Relaxed structures: P3121 Te(10-10) on Pa-3 RuSe2(100)

4 cells of Te(10-10) on 3 of RuSe2(100), with [0001] along [010]; the film is strained by +0.1% and +0.0% in the plane and +0.1% along its normal. The learned potential PET-MAD placed the film on the substrate, for up to three pairs of terminations. DFT then relaxed up to 6 Å on each side of the interface, with the rest of the substrate held and the rest of the film rigid, and the same atoms of each slab alone.

The interface (Ru48Se96Te72), relaxed in r2SCAN+rVV10:
216
Lattice="5.9569 0 0 0 17.8706 0 0 0 60.48" pbc="T T F"
Se 5.226 0.703 7.398
Se 3.707 3.687 7.396
Se 5.226 6.66 7.398
Se 3.707 9.644 7.396
Se 5.226 12.617 7.398
Se 3.707 15.601 7.396
Ru 5.888 2.888 8.217
Ru 3.046 5.866 8.22
Ru 5.888 8.845 8.217
Ru 3.046 11.823 8.22
Ru 5.888 14.801 8.217
Ru 3.046 17.78 8.22
Se 2.259 2.216 8.728
Se 0.719 5.192 8.729
Se 2.259 8.173 8.728
Se 0.719 11.149 8.729
Se 2.259 14.13 8.728
Se 0.719 17.106 8.729
Se 5.238 2.257 10.364
Se 3.7 5.235 10.364
Se 5.238 8.213 10.364
Se 3.7 11.192 10.364
Se 5.238 14.17 10.364
Se 3.7 17.149 10.364
Ru 0.002 0.006 11.058
Ru 2.982 2.984 11.058
Ru 0.002 5.963 11.058
Ru 2.982 8.941 11.058
Ru 0.002 11.92 11.058
Ru 2.982 14.898 11.058
Se 2.253 0.734 11.776
Se 0.727 3.71 11.774
Se 2.253 6.691 11.776
Se 0.727 9.667 11.774
Se 2.253 12.647 11.776
Se 0.727 15.624 11.774
Se 5.243 0.714 13.329
Se 3.692 3.692 13.329
Se 5.243 6.671 13.329
Se 3.692 9.649 13.329
Se 5.243 12.628 13.329
Se 3.692 15.606 13.329
Ru 2.978 0 14.043
Ru 0 2.978 14.043
Ru 2.978 5.957 14.043
Ru 0 8.935 14.043
Ru 2.978 11.914 14.043
Ru 0 14.892 14.043
Se 2.264 2.264 14.757
Se 0.714 5.243 14.757
Se 2.264 8.221 14.757
Se 0.714 11.2 14.757
Se 2.264 14.178 14.757
Se 0.714 17.157 14.757
Se 5.243 2.264 16.307
Se 3.692 5.243 16.307
Se 5.243 8.221 16.307
Se 3.692 11.2 16.307
Se 5.243 14.178 16.307
Se 3.692 17.157 16.307
Ru 0 0 17.021
Ru 2.978 2.978 17.021
Ru 0 5.957 17.021
Ru 2.978 8.935 17.021
Ru 0 11.914 17.021
Ru 2.978 14.892 17.021
Se 2.264 0.714 17.735
Se 0.714 3.692 17.735
Se 2.264 6.671 17.735
Se 0.714 9.649 17.735
Se 2.264 12.628 17.735
Se 0.714 15.606 17.735
Se 5.243 0.714 19.286
Se 3.692 3.692 19.286
Se 5.243 6.671 19.286
Se 3.692 9.649 19.286
Se 5.243 12.628 19.286
Se 3.692 15.606 19.286
Ru 2.978 0 20
Ru 0 2.978 20
Ru 2.978 5.957 20
Ru 0 8.935 20
Ru 2.978 11.914 20
Ru 0 14.892 20
Se 2.264 2.264 20.713
Se 0.714 5.243 20.713
Se 2.264 8.221 20.713
Se 0.714 11.2 20.713
Se 2.264 14.178 20.713
Se 0.714 17.157 20.713
Se 5.243 2.264 22.264
Se 3.692 5.243 22.264
Se 5.243 8.221 22.264
Se 3.692 11.2 22.264
Se 5.243 14.178 22.264
Se 3.692 17.157 22.264
Ru 0 0 22.978
Ru 2.978 2.978 22.978
Ru 0 5.957 22.978
Ru 2.978 8.935 22.978
Ru 0 11.914 22.978
Ru 2.978 14.892 22.978
Se 2.264 0.714 23.692
Se 0.714 3.692 23.692
Se 2.264 6.671 23.692
Se 0.714 9.649 23.692
Se 2.264 12.628 23.692
Se 0.714 15.606 23.692
Se 5.242 0.719 25.241
Se 3.692 3.7 25.243
Se 5.241 6.674 25.244
Se 3.693 9.654 25.241
Se 5.24 12.631 25.236
Se 3.692 15.609 25.236
Ru 2.98 0.001 25.947
Ru 5.952 8.938 25.946
Ru 2.979 11.916 25.946
Ru 5.952 14.891 25.943
Ru 5.953 2.978 25.957
Ru 2.982 5.959 25.96
Se 2.259 2.271 26.651
Se 0.714 5.245 26.673
Se 2.264 8.229 26.665
Se 0.713 11.205 26.653
Se 2.258 14.176 26.652
Se 0.713 17.155 26.652
Se 5.263 2.254 28.236
Se 5.243 8.238 28.22
Se 3.672 11.215 28.225
Se 5.236 14.164 28.225
Se 3.685 17.134 28.22
Se 3.69 5.245 28.254
Ru 2.969 2.937 28.946
Ru 0.007 11.882 28.938
Ru 2.95 14.877 28.93
Ru 0.028 5.952 28.952
Ru 2.945 8.958 28.956
Ru 0.013 17.828 28.961
Se 2.237 0.701 29.594
Se 2.263 6.704 29.62
Se 0.698 9.644 29.615
Se 2.258 12.636 29.635
Se 0.71 15.57 29.606
Se 0.735 3.719 29.667
Te 3.969 3.037 31.315
Te 5.061 6.612 31.328
Te 5.242 0.19 31.423
Te 5.141 12.077 31.395
Te 3.72 15.324 31.398
Te 3.623 9.477 31.45
Te 1.96 1.396 32.712
Te 1.402 11.087 32.827
Te 2.601 5.292 32.925
Te 1.476 15.845 32.856
Te 1.079 7.66 33.03
Te 0.534 3.544 33.805
Te 4.802 1.278 35.507
Te 4.759 5.833 35.531
Te 4.816 10.198 35.513
Te 4.807 14.669 35.519
Te 2.786 4.07 36.54
Te 2.786 8.537 36.54
Te 2.786 13.005 36.54
Te 2.786 17.473 36.54
Te 0.807 1.361 37.562
Te 0.807 5.828 37.562
Te 0.807 10.296 37.562
Te 0.807 14.764 37.562
Te 4.775 3.601 39.381
Te 4.775 8.069 39.381
Te 4.775 12.536 39.381
Te 4.775 17.004 39.381
Te 2.786 1.836 40.411
Te 2.786 6.304 40.411
Te 2.786 10.771 40.411
Te 2.786 15.239 40.411
Te 0.807 3.595 41.433
Te 0.807 8.062 41.433
Te 0.807 12.53 41.433
Te 0.807 16.997 41.433
Te 4.775 1.367 43.252
Te 4.775 5.835 43.252
Te 4.775 10.302 43.252
Te 4.775 14.77 43.252
Te 2.786 4.07 44.282
Te 2.786 8.537 44.282
Te 2.786 13.005 44.282
Te 2.786 17.473 44.282
Te 0.807 1.361 45.304
Te 0.807 5.828 45.304
Te 0.807 10.296 45.304
Te 0.807 14.764 45.304
Te 4.775 3.601 47.123
Te 4.775 8.069 47.123
Te 4.775 12.536 47.123
Te 4.775 17.004 47.123
Te 2.786 1.836 48.153
Te 2.786 6.304 48.153
Te 2.786 10.771 48.153
Te 2.786 15.239 48.153
Te 0.784 3.59 49.162
Te 0.784 8.058 49.162
Te 0.784 12.525 49.162
Te 0.784 16.993 49.162
Te 4.685 1.354 51.049
Te 4.685 5.822 51.049
Te 4.685 10.29 51.049
Te 4.685 14.757 51.049
Te 2.709 4.076 52.165
Te 2.709 8.544 52.165
Te 2.709 13.011 52.165
Te 2.709 17.479 52.165
Te 0.692 1.286 53.073
Te 0.692 5.753 53.073
Te 0.692 10.221 53.073
Te 0.692 14.689 53.073

The strained slab of P3121 Te(10-10) alone (Te72), relaxed in r2SCAN+rVV10:
72
Lattice="5.9569 0 0 0 17.8706 0 0 0 34.56" pbc="T T F"
Te 4.879 3.583 6.596
Te 4.879 8.051 6.595
Te 4.879 12.518 6.596
Te 4.88 16.986 6.595
Te 2.867 1.884 7.535
Te 2.868 6.352 7.537
Te 2.867 10.819 7.536
Te 2.868 15.287 7.536
Te 0.883 3.645 8.596
Te 0.882 8.111 8.597
Te 0.882 12.58 8.597
Te 0.882 17.047 8.596
Te 4.802 1.419 10.462
Te 4.801 5.887 10.462
Te 4.801 10.355 10.461
Te 4.802 14.822 10.462
Te 2.801 4.133 11.48
Te 2.801 8.601 11.48
Te 2.801 13.069 11.48
Te 2.801 17.536 11.48
Te 0.822 1.424 12.502
Te 0.822 5.892 12.502
Te 0.822 10.359 12.502
Te 0.822 14.827 12.502
Te 4.79 3.664 14.321
Te 4.79 8.132 14.321
Te 4.79 12.599 14.321
Te 4.79 17.067 14.321
Te 2.801 1.899 15.351
Te 2.801 6.367 15.351
Te 2.801 10.835 15.351
Te 2.801 15.302 15.351
Te 0.822 3.658 16.373
Te 0.822 8.126 16.373
Te 0.822 12.593 16.373
Te 0.822 17.061 16.373
Te 4.79 1.43 18.192
Te 4.79 5.898 18.192
Te 4.79 10.366 18.192
Te 4.79 14.833 18.192
Te 2.801 4.133 19.223
Te 2.801 8.601 19.223
Te 2.801 13.069 19.223
Te 2.801 17.536 19.223
Te 0.822 1.424 20.244
Te 0.822 5.892 20.244
Te 0.822 10.359 20.244
Te 0.822 14.827 20.244
Te 4.79 3.664 22.064
Te 4.79 8.132 22.064
Te 4.79 12.599 22.064
Te 4.79 17.067 22.064
Te 2.801 1.899 23.094
Te 2.801 6.367 23.094
Te 2.801 10.835 23.094
Te 2.801 15.302 23.094
Te 0.8 3.654 24.102
Te 0.8 8.121 24.102
Te 0.8 12.589 24.102
Te 0.8 17.056 24.102
Te 4.701 1.417 25.99
Te 4.701 5.885 25.99
Te 4.701 10.353 25.99
Te 4.701 14.82 25.99
Te 2.724 4.139 27.105
Te 2.724 8.607 27.105
Te 2.724 13.075 27.105
Te 2.724 17.542 27.105
Te 0.707 1.349 28.014
Te 0.707 5.817 28.014
Te 0.707 10.284 28.014
Te 0.707 14.752 28.014
